Relaxed structures: Pm-3m VRh3(110) on Pmc21 AlGaN2(100) [wurtzite (11-20)]

3 cells of VRh3(110) on 2 of AlGaN2(100), with [1-10] along [001]; the film is strained by −3.9% and −4.6% in the plane and +3.3% along its normal. The learned potential PET-MAD placed the film on the substrate, for up to three pairs of terminations. DFT then relaxed up to 6 Å on each side of the interface, with the rest of the substrate held and the rest of the film rigid, and the same atoms of each slab alone.

The interface (24 Al, 24 Ga, 48 N, 45 Rh and 15 V atoms), relaxed in r2SCAN+rVV10:
156
Lattice="5.0877 0 0 0 10.8702 0 0 0 44.8" pbc="T T F"
N 3.234 1.844 6.654
N 0.689 3.591 6.655
N 3.234 7.279 6.654
N 0.689 9.027 6.655
Al 4.994 1.993 6.866
Al 2.449 3.441 6.869
Al 4.994 7.428 6.866
Al 2.449 8.876 6.869
N 0.597 0.937 8.222
Ga 2.554 0.9 8.171
Ga 0.01 4.534 8.172
N 3.14 4.497 8.224
Ga 2.554 6.335 8.171
N 0.597 6.372 8.222
N 3.14 9.932 8.224
Ga 0.01 9.969 8.172
Al 0.003 1.819 9.813
N 3.195 1.842 9.788
N 0.65 3.593 9.788
Al 2.546 3.615 9.814
Al 0.003 7.254 9.813
N 3.195 7.277 9.788
N 0.65 9.028 9.788
Al 2.546 9.05 9.814
N 0.588 0.94 11.366
Ga 2.547 0.913 11.362
Ga 0.003 4.521 11.362
N 3.132 4.494 11.366
Ga 2.547 6.348 11.362
N 0.588 6.375 11.366
N 3.132 9.929 11.366
Ga 0.003 9.956 11.362
Al 0 1.816 12.931
N 3.199 1.854 12.931
N 0.655 3.581 12.931
Al 2.544 3.619 12.931
Al 0 7.251 12.931
N 3.199 7.289 12.931
N 0.655 9.017 12.931
Al 2.544 9.054 12.931
N 0.58 0.944 14.502
Ga 2.542 0.915 14.502
N 3.124 4.491 14.502
Ga 5.086 4.52 14.502
N 0.58 6.379 14.502
Ga 2.542 6.35 14.502
N 3.124 9.926 14.502
Ga 5.086 9.955 14.502
Al 0 1.816 16.073
N 3.199 1.854 16.073
N 0.655 3.581 16.073
Al 2.544 3.619 16.073
Al 0 7.251 16.073
N 3.199 7.289 16.073
N 0.655 9.017 16.073
Al 2.544 9.054 16.073
N 0.58 0.944 17.643
Ga 2.542 0.915 17.643
N 3.124 4.491 17.643
Ga 5.086 4.52 17.643
N 0.58 6.379 17.643
Ga 2.542 6.35 17.643
N 3.124 9.926 17.643
Ga 5.086 9.955 17.643
Al 5.086 1.814 19.214
N 3.195 1.851 19.207
N 0.649 3.582 19.213
Al 2.539 3.62 19.205
N 3.194 7.292 19.209
Al 5.084 7.257 19.211
N 0.645 9.027 19.229
Al 2.538 9.057 19.22
N 3.124 4.514 20.749
N 0.584 0.938 20.786
Ga 2.538 0.899 20.761
Ga 5.076 4.522 20.783
N 0.584 6.374 20.775
Ga 2.54 6.362 20.781
N 3.115 9.923 20.792
Ga 5.071 9.955 20.818
Al 0.009 1.825 22.346
N 3.222 1.908 22.28
N 0.662 3.581 22.348
Al 2.538 3.65 22.317
N 3.207 7.31 22.344
Al 5.083 7.257 22.325
N 0.649 9 22.384
Al 2.529 9.076 22.408
Ga 2.618 1.028 23.826
N 3.171 4.537 23.788
N 3.15 10.046 23.845
N 0.619 0.894 23.893
Ga 2.649 6.335 23.931
N 0.626 6.4 23.887
Ga 5.083 4.467 23.967
Ga 5.009 9.711 24.041
V 0.652 7.002 25.619
V 0.739 0.674 25.679
Rh 3.273 3.5 25.676
Rh 3.246 0.106 25.934
Rh 3.333 7.441 25.973
V 0.893 3.698 26.257
Rh 0.044 9.255 26.541
Rh 4.554 5.532 27.195
Rh 2.048 5.564 27.167
Rh 4.581 1.902 27.325
Rh 2.078 1.879 27.403
Rh 2.391 9.152 27.507
Rh 0.719 7.4 28.555
Rh 0.757 0.014 28.685
V 3.393 0.06 28.707
V 3.312 3.735 28.693
Rh 0.769 3.755 28.707
V 3.369 7.352 28.788
Rh 2.045 5.569 30.027
Rh 2.039 1.889 30.06
Rh 4.596 1.924 30.068
Rh 4.604 5.528 30.08
Rh 2.024 9.124 30.109
Rh 4.578 9.132 30.089
V 0.767 0.092 31.434
Rh 3.311 0.092 31.434
V 0.767 3.715 31.434
Rh 3.311 3.715 31.434
V 0.767 7.338 31.434
Rh 3.311 7.338 31.434
Rh 2.039 1.903 32.81
Rh 4.583 1.903 32.81
Rh 2.039 5.527 32.81
Rh 4.583 5.527 32.81
Rh 2.039 9.15 32.81
Rh 4.583 9.15 32.81
Rh 0.767 0.092 34.143
Rh 0.767 3.715 34.143
Rh 0.767 7.339 34.143
V 3.311 0.091 34.2
V 3.311 3.715 34.2
V 3.311 7.338 34.2
Rh 2.039 1.903 35.508
Rh 4.583 1.903 35.509
Rh 2.039 5.527 35.508
Rh 4.583 5.526 35.509
Rh 4.583 9.149 35.509
Rh 2.039 9.15 35.508
Rh 3.31 0.091 36.839
Rh 3.31 3.714 36.839
Rh 3.31 7.338 36.839
V 0.765 0.09 36.993
V 0.765 3.713 36.993
V 0.765 7.337 36.993
Rh 2.019 1.9 38.19
Rh 4.606 1.903 38.188
Rh 2.019 5.523 38.19
Rh 4.606 5.526 38.188
Rh 2.019 9.147 38.19
Rh 4.606 9.149 38.188

The strained slab of Pm-3m VRh3(110) alone (45 Rh and 15 V atoms), relaxed in r2SCAN+rVV10:
60
Lattice="5.0877 0 0 0 10.8702 0 0 0 25.6" pbc="T T F"
Rh 3.297 0.097 6.661
Rh 3.297 3.72 6.661
Rh 3.297 7.344 6.661
V 0.752 0.097 6.902
V 0.752 3.72 6.902
V 0.752 7.344 6.902
Rh 2.029 1.908 7.943
Rh 4.563 1.909 7.946
Rh 2.029 5.532 7.943
Rh 4.563 5.532 7.946
Rh 2.029 9.155 7.943
Rh 4.563 9.155 7.946
Rh 0.753 0.097 9.366
V 3.296 0.097 9.44
Rh 0.753 3.72 9.366
V 3.296 3.72 9.44
Rh 0.753 7.344 9.366
V 3.296 7.344 9.44
Rh 2.02 1.909 10.791
Rh 4.573 1.909 10.791
Rh 2.02 5.532 10.791
Rh 4.573 5.532 10.791
Rh 2.02 9.155 10.791
Rh 4.573 9.155 10.791
V 0.753 0.097 12.16
Rh 3.297 0.097 12.16
V 0.753 3.72 12.16
Rh 3.297 3.72 12.16
V 0.753 7.344 12.16
Rh 3.297 7.344 12.16
Rh 2.025 1.909 13.536
Rh 4.569 1.909 13.536
Rh 2.025 5.532 13.536
Rh 4.569 5.532 13.536
Rh 2.025 9.155 13.536
Rh 4.569 9.155 13.536
Rh 0.753 0.097 14.869
V 3.297 0.096 14.926
Rh 0.753 3.721 14.869
V 3.297 3.72 14.926
Rh 0.753 7.344 14.869
V 3.297 7.343 14.926
Rh 2.025 1.909 16.234
Rh 4.569 1.908 16.235
Rh 2.025 5.532 16.234
Rh 4.569 5.531 16.235
Rh 2.025 9.155 16.234
Rh 4.569 9.155 16.235
Rh 3.296 0.096 17.565
Rh 3.296 3.719 17.565
Rh 3.296 7.343 17.565
V 0.751 0.095 17.719
V 0.751 3.719 17.719
V 0.751 7.342 17.719
Rh 2.005 1.905 18.915
Rh 4.592 1.908 18.914
Rh 2.005 5.528 18.915
Rh 4.592 5.531 18.914
Rh 2.005 9.152 18.915
Rh 4.592 9.155 18.914

The interface (24 Al, 24 Ga, 48 N, 45 Rh and 15 V atoms), relaxed in r2SCAN+rVV10:
156
Lattice="5.0877 0 0 0 10.8702 0 0 0 44.8" pbc="T T F"
N 0.616 0.947 6.662
N 3.158 4.485 6.662
N 0.616 6.382 6.662
N 3.158 9.92 6.662
Ga 2.424 0.736 6.842
Ga 4.968 4.695 6.842
Ga 2.424 6.171 6.842
Ga 4.968 10.13 6.842
Al 0.004 1.836 8.17
N 3.204 1.845 8.195
N 0.656 3.588 8.196
Al 2.545 3.597 8.169
Al 0.004 7.271 8.17
N 3.204 7.28 8.195
N 0.656 9.024 8.196
Al 2.545 9.032 8.169
Ga 2.541 0.906 9.795
N 0.579 0.953 9.772
N 3.122 4.481 9.771
Ga 5.083 4.528 9.796
Ga 2.541 6.341 9.795
N 0.579 6.388 9.772
N 3.122 9.916 9.771
Ga 5.083 9.963 9.796
Al 5.086 1.818 11.347
N 3.194 1.85 11.345
N 0.649 3.585 11.345
Al 2.541 3.617 11.346
N 3.194 7.285 11.345
Al 5.086 7.253 11.347
N 0.649 9.02 11.345
Al 2.541 9.052 11.346
N 0.58 0.944 12.914
Ga 2.542 0.915 12.914
N 3.124 4.491 12.914
Ga 5.086 4.52 12.914
N 0.58 6.379 12.914
Ga 2.542 6.35 12.914
N 3.124 9.926 12.914
Ga 5.086 9.955 12.914
Al 0 1.816 14.485
N 3.199 1.854 14.485
N 0.655 3.581 14.485
Al 2.544 3.619 14.485
Al 0 7.251 14.485
N 3.199 7.289 14.485
N 0.655 9.017 14.485
Al 2.544 9.054 14.485
N 0.58 0.944 16.056
Ga 2.542 0.915 16.056
N 3.124 4.491 16.056
Ga 5.086 4.52 16.056
N 0.58 6.379 16.056
Ga 2.542 6.35 16.056
N 3.124 9.926 16.056
Ga 5.086 9.955 16.056
Al 0 1.816 17.627
N 3.199 1.854 17.627
N 0.655 3.581 17.627
Al 2.544 3.619 17.627
Al 0 7.251 17.627
N 3.199 7.289 17.627
N 0.655 9.017 17.627
Al 2.544 9.054 17.627
N 0.59 0.94 19.188
Ga 2.547 0.914 19.2
Ga 0.002 4.516 19.203
N 3.129 4.483 19.21
Ga 2.541 6.342 19.19
N 0.585 6.372 19.185
N 3.13 9.931 19.192
Ga 5.087 9.957 19.192
Al 0.013 1.811 20.75
Al 0 7.262 20.748
N 3.21 1.83 20.788
N 0.661 3.575 20.773
Al 2.552 3.599 20.79
N 3.197 7.287 20.755
N 0.651 9.029 20.757
Al 2.539 9.053 20.755
N 0.62 0.919 22.313
Ga 0 4.54 22.347
Ga 2.527 6.306 22.292
N 0.594 6.369 22.279
N 3.136 9.92 22.337
Ga 2.566 0.895 22.372
N 3.149 4.479 22.357
Ga 5.085 9.932 22.362
Al 0.069 1.886 23.776
N 0.651 8.91 23.814
Al 2.499 8.957 23.829
N 3.283 1.893 23.901
N 0.721 3.634 23.895
Al 0.041 7.181 23.926
N 3.205 7.201 23.869
Al 2.565 3.715 24
Rh 0.689 5.312 25.366
V 3.081 6.269 25.513
V 3.359 1.841 25.774
Rh 1.054 9.662 25.79
Rh 0.85 2.277 25.982
V 3.642 9.465 26.264
Rh 2.715 4 26.625
Rh 4.752 7.44 26.922
Rh 2.161 7.596 27.192
Rh 4.749 0.444 27.287
Rh 2.189 0.458 27.376
Rh 0.042 4.142 27.532
Rh 3.473 5.832 28.618
Rh 3.504 9.399 28.632
V 1.034 2.295 28.743
Rh 3.516 2.323 28.681
V 0.942 9.44 28.678
V 1.031 5.886 28.754
Rh 4.803 0.424 30.01
Rh 4.8 7.653 30.026
Rh 2.272 0.395 30.061
Rh 2.231 4.07 30.074
Rh 4.763 4.08 30.132
Rh 2.275 7.693 30.1
Rh 0.973 2.241 31.43
V 3.517 2.241 31.43
Rh 0.973 5.865 31.43
V 3.517 5.865 31.43
Rh 0.973 9.488 31.43
V 3.517 9.488 31.43
Rh 2.245 0.43 32.806
Rh 4.789 0.43 32.806
Rh 2.245 4.053 32.806
Rh 4.789 4.053 32.806
Rh 2.245 7.676 32.806
Rh 4.789 7.676 32.806
Rh 3.517 2.242 34.138
Rh 3.517 5.865 34.138
Rh 3.517 9.489 34.138
V 0.974 2.241 34.195
V 0.974 5.864 34.195
V 0.974 9.488 34.195
Rh 2.245 0.429 35.504
Rh 4.789 0.43 35.504
Rh 2.245 4.052 35.504
Rh 4.789 4.053 35.504
Rh 2.245 7.676 35.504
Rh 4.789 7.676 35.504
Rh 0.972 2.24 36.834
Rh 0.972 5.864 36.834
Rh 0.972 9.487 36.834
V 3.515 2.24 36.988
V 3.515 5.863 36.988
V 3.515 9.486 36.988
Rh 2.268 0.429 38.184
Rh 4.769 0.426 38.185
Rh 4.769 4.05 38.185
Rh 2.268 4.053 38.184
Rh 2.268 7.676 38.184
Rh 4.769 7.673 38.185

The interface (24 Al, 24 Ga, 48 N, 45 Rh and 15 V atoms), relaxed in r2SCAN+rVV10:
156
Lattice="5.0877 0 0 0 10.8702 0 0 0 46.08" pbc="T T F"
N 3.234 1.844 6.981
N 0.689 3.591 6.981
N 3.234 7.279 6.981
N 0.689 9.027 6.981
Al 4.994 1.993 7.193
Al 2.449 3.441 7.196
Al 4.994 7.428 7.193
Al 2.449 8.876 7.196
N 0.597 0.937 8.549
Ga 2.554 0.9 8.498
Ga 0.01 4.534 8.499
Ga 2.554 6.335 8.498
N 0.597 6.372 8.549
Ga 0.01 9.969 8.499
N 3.14 4.497 8.551
N 3.14 9.932 8.551
Al 0.003 1.819 10.14
N 3.195 1.842 10.115
N 0.65 3.593 10.115
Al 2.546 3.615 10.141
Al 0.003 7.254 10.14
N 3.195 7.277 10.115
N 0.65 9.028 10.115
Al 2.546 9.05 10.141
N 0.588 0.94 11.693
Ga 2.547 0.913 11.689
Ga 0.003 4.521 11.689
N 3.132 4.494 11.693
Ga 2.547 6.348 11.689
N 0.588 6.375 11.693
N 3.132 9.929 11.693
Ga 0.003 9.956 11.689
Al 0 1.816 13.258
N 3.199 1.854 13.258
N 0.655 3.581 13.258
Al 2.544 3.619 13.258
Al 0 7.251 13.258
N 3.199 7.289 13.258
N 0.655 9.017 13.258
Al 2.544 9.054 13.258
N 0.58 0.944 14.829
Ga 2.542 0.915 14.829
N 3.124 4.491 14.829
Ga 5.086 4.52 14.829
N 0.58 6.379 14.829
Ga 2.542 6.35 14.829
N 3.124 9.926 14.829
Ga 5.086 9.955 14.829
Al 0 1.816 16.399
N 3.199 1.854 16.399
N 0.655 3.581 16.399
Al 2.544 3.619 16.399
Al 0 7.251 16.399
N 3.199 7.289 16.399
N 0.655 9.017 16.399
Al 2.544 9.054 16.399
N 0.58 0.944 17.97
Ga 2.542 0.915 17.97
N 3.124 4.491 17.97
Ga 5.086 4.52 17.97
N 0.58 6.379 17.97
Ga 2.542 6.35 17.97
N 3.124 9.926 17.97
Ga 5.086 9.955 17.97
Al 5.079 1.824 19.522
N 3.189 1.853 19.541
N 0.642 3.59 19.546
Al 2.532 3.618 19.534
Al 0.002 7.25 19.538
N 0.652 9.018 19.542
Al 2.545 9.054 19.55
N 3.197 7.282 19.55
N 0.581 0.944 21.062
Ga 2.53 0.917 21.113
N 3.113 4.48 21.099
Ga 5.065 4.51 21.135
Ga 2.552 6.331 21.124
N 0.599 6.356 21.1
N 3.131 9.941 21.12
Ga 0.001 9.966 21.114
Al 5.076 1.806 22.623
Al 0.05 7.274 22.619
N 3.243 7.327 22.641
N 3.199 1.862 22.7
N 0.624 3.564 22.699
Al 2.502 3.621 22.676
N 0.683 9.007 22.654
Al 2.558 9.065 22.697
N 0.658 0.803 23.998
N 3.152 4.583 24.105
Ga 2.588 0.87 24.237
N 0.296 6.427 24.305
Ga 0.066 9.842 24.342
N 3.178 9.87 24.301
Ga 5.006 4.228 24.424
Ga 3.195 6.553 24.39
Rh 1.925 4.78 25.713
Rh 1.935 8.793 25.735
Rh 0.713 1.402 25.937
V 0.504 6.876 26.005
Rh 3.455 10.821 26.553
Rh 3.351 3.062 26.928
Rh 3.313 6.811 26.85
V 0.626 3.369 27.163
V 0.7 10.273 27.164
Rh 2.007 5.048 28.323
Rh 4.533 8.609 28.277
Rh 2.025 1.324 28.352
Rh 4.547 1.345 28.445
Rh 4.521 5.063 28.38
Rh 2.033 8.553 28.353
V 3.296 3.236 29.607
V 3.286 10.356 29.627
Rh 0.75 3.189 29.729
Rh 0.716 6.818 29.741
V 3.275 6.804 29.84
Rh 0.747 10.387 29.755
Rh 2.027 1.361 31.079
Rh 4.569 1.362 31.113
Rh 2.021 4.995 31.095
Rh 4.563 4.977 31.116
Rh 2.022 8.602 31.107
Rh 4.564 8.621 31.133
V 0.741 3.176 32.471
Rh 3.285 3.176 32.471
V 0.741 6.799 32.471
Rh 3.285 6.799 32.471
V 0.741 10.422 32.471
Rh 3.285 10.422 32.471
Rh 2.016 1.363 33.825
Rh 4.561 1.363 33.817
Rh 2.016 4.987 33.825
Rh 4.561 4.987 33.817
Rh 2.016 8.61 33.825
Rh 4.561 8.61 33.817
Rh 0.741 3.175 35.186
V 3.282 3.176 35.231
Rh 0.741 6.799 35.186
V 3.282 6.799 35.231
Rh 0.741 10.422 35.186
V 3.282 10.422 35.231
Rh 4.519 1.363 36.513
Rh 4.519 4.986 36.513
Rh 4.519 8.61 36.513
Rh 2.011 1.362 36.563
Rh 2.011 4.985 36.563
Rh 2.011 8.609 36.563
V 0.648 3.176 37.86
V 0.648 6.8 37.86
V 0.648 10.423 37.86
Rh 3.31 3.175 37.98
Rh 3.31 6.798 37.98
Rh 3.31 10.421 37.98
Rh 1.468 1.368 39.128
Rh 1.468 4.991 39.128
Rh 1.468 8.615 39.128

The strained slab of Pm-3m VRh3(110) alone (45 Rh and 15 V atoms), relaxed in r2SCAN+rVV10:
60
Lattice="5.0877 0 0 0 10.8702 0 0 0 26.88" pbc="T T F"
Rh 1.367 1.338 6.781
Rh 1.367 4.962 6.781
Rh 1.367 8.585 6.781
Rh 3.272 3.15 7.889
Rh 3.272 6.773 7.889
Rh 3.272 10.397 7.889
V 0.584 3.15 8.057
V 0.584 6.773 8.057
V 0.584 10.397 8.057
Rh 1.962 1.338 9.328
Rh 1.962 4.962 9.328
Rh 1.962 8.585 9.328
Rh 4.465 1.338 9.369
Rh 4.465 4.962 9.369
Rh 4.465 8.585 9.369
Rh 0.674 3.15 10.706
V 3.224 3.15 10.675
Rh 0.674 6.773 10.706
V 3.224 6.773 10.675
Rh 0.674 10.397 10.706
V 3.224 10.397 10.675
Rh 1.958 1.338 12.077
Rh 4.502 1.338 12.091
Rh 1.958 4.962 12.077
Rh 4.502 4.962 12.091
Rh 1.958 8.585 12.077
Rh 4.502 8.585 12.091
V 0.681 3.15 13.444
Rh 3.225 3.15 13.444
V 0.681 6.773 13.444
Rh 3.225 6.773 13.444
V 0.681 10.397 13.444
Rh 3.225 10.397 13.444
Rh 1.956 1.338 14.798
Rh 4.501 1.338 14.79
Rh 1.956 4.961 14.798
Rh 4.501 4.961 14.79
Rh 1.956 8.585 14.798
Rh 4.501 8.585 14.79
Rh 0.681 3.15 16.159
V 3.222 3.15 16.204
Rh 0.681 6.773 16.159
V 3.222 6.773 16.204
Rh 0.681 10.396 16.159
V 3.222 10.397 16.204
Rh 1.952 1.336 17.536
Rh 4.459 1.337 17.485
Rh 1.952 4.96 17.536
Rh 4.459 4.96 17.485
Rh 1.952 8.583 17.536
Rh 4.459 8.584 17.485
V 0.588 3.151 18.832
V 0.588 6.774 18.832
V 0.588 10.397 18.832
Rh 3.25 3.149 18.953
Rh 3.25 6.772 18.953
Rh 3.25 10.396 18.953
Rh 1.409 1.342 20.1
Rh 1.409 4.966 20.1
Rh 1.409 8.589 20.1
